Relaxed point defects in Ti3Si (P63/mmc)

Each is one defect in a periodic cell, named by the atoms that it adds and removes. Nearby atoms may have rearranged, and its site needn't be the most stable one. Unless it was free, the lattice is the bulk crystal's, which may come from another functional.

Nb in place of one Ti atom (NbSi12Ti35), relaxed in r2SCAN:
48
Lattice="8.4436 4.8749 0 -8.4436 4.8749 0 28.1454 0 9.0051" pbc="T T T"
Ti 4.168 0.926 1.122
Ti 8.436 3.234 1.119
Si -0.018 3.252 1.125
Si 5.647 3.252 1.126
Nb 2.815 3.412 1.126
Ti -1.375 5.731 1.126
Ti 1.322 5.734 1.126
Ti 4.307 5.734 1.126
Ti 7.004 5.731 1.125
Ti 9.904 5.801 1.129
Si 2.815 8.143 1.126
Ti 5.637 8.108 1.133
Si 8.445 1.619 3.38
Ti 11.263 1.621 3.364
Ti 4.294 3.991 3.391
Ti 6.999 4.008 3.381
Ti 9.895 3.999 3.369
Ti 12.602 4.016 3.374
Ti 15.528 4.023 3.383
Si 5.626 6.492 3.383
Ti 8.412 6.512 3.392
Si 11.259 6.499 3.386
Ti 14.097 6.504 3.391
Ti 9.785 8.864 3.382
Ti 18.357 0.842 5.621
Ti 14.077 3.217 5.619
Si 16.887 3.243 5.628
Ti 19.697 3.217 5.637
Si 22.522 3.243 5.641
Ti 12.625 5.739 5.624
Ti 15.53 5.731 5.633
Ti 18.245 5.731 5.623
Ti 21.149 5.739 5.632
Ti 23.861 5.716 5.635
Ti 16.887 8.103 5.628
Si 19.696 8.118 5.616
Ti 22.511 1.621 7.892
Si 25.329 1.619 7.877
Ti 18.246 4.023 7.873
Ti 21.172 4.016 7.883
Ti 23.88 3.999 7.887
Ti 26.776 4.008 7.875
Ti 29.48 3.991 7.866
Ti 19.677 6.504 7.865
Si 22.516 6.499 7.87
Ti 25.362 6.512 7.864
Si 28.148 6.492 7.874
Ti 23.99 8.864 7.875

Nb in place of one Si atom (NbSi11Ti36), relaxed in r2SCAN:
48
Lattice="8.4436 4.8749 0 -8.4436 4.8749 0 28.1454 0 9.0051" pbc="T T T"
Ti 4.181 0.84 1.127
Ti 2.867 3.214 1.132
Ti 8.448 3.201 1.128
Nb 0.006 3.254 1.129
Si 5.633 3.254 1.132
Ti 4.276 5.719 1.127
Ti 6.988 5.673 1.131
Ti 9.916 5.67 1.124
Ti -1.389 5.752 1.132
Ti 1.403 5.751 1.124
Si 2.82 8.126 1.123
Ti 5.592 8.09 1.124
Si 8.449 1.628 3.373
Ti 11.274 1.682 3.383
Ti 6.997 4.022 3.39
Ti 9.9 4.025 3.382
Ti 12.615 4.044 3.382
Ti 15.503 4.049 3.425
Ti 4.283 4.051 3.391
Si 5.634 6.503 3.374
Ti 8.452 6.526 3.425
Si 11.263 6.502 3.374
Ti 14.06 6.562 3.389
Ti 9.83 8.93 3.423
Ti 18.358 0.849 5.63
Ti 14.078 3.19 5.63
Ti 19.714 3.198 5.628
Si 22.521 3.253 5.63
Ti 12.627 5.723 5.633
Ti 15.531 5.725 5.626
Ti 18.245 5.722 5.63
Ti 21.168 5.713 5.634
Ti 23.88 5.713 5.627
Ti 16.888 8.074 5.633
Si 19.708 8.128 5.601
Si 16.893 3.253 5.659
Ti 29.536 4.048 7.836
Ti 26.765 4.055 7.835
Ti 19.702 6.526 7.834
Si 25.336 1.628 7.886
Ti 22.537 1.683 7.869
Ti 18.254 4.027 7.878
Ti 21.157 4.02 7.872
Ti 23.869 4.048 7.87
Si 22.522 6.503 7.887
Si 28.149 6.502 7.887
Ti 25.323 6.561 7.879
Ti 23.981 8.923 7.877
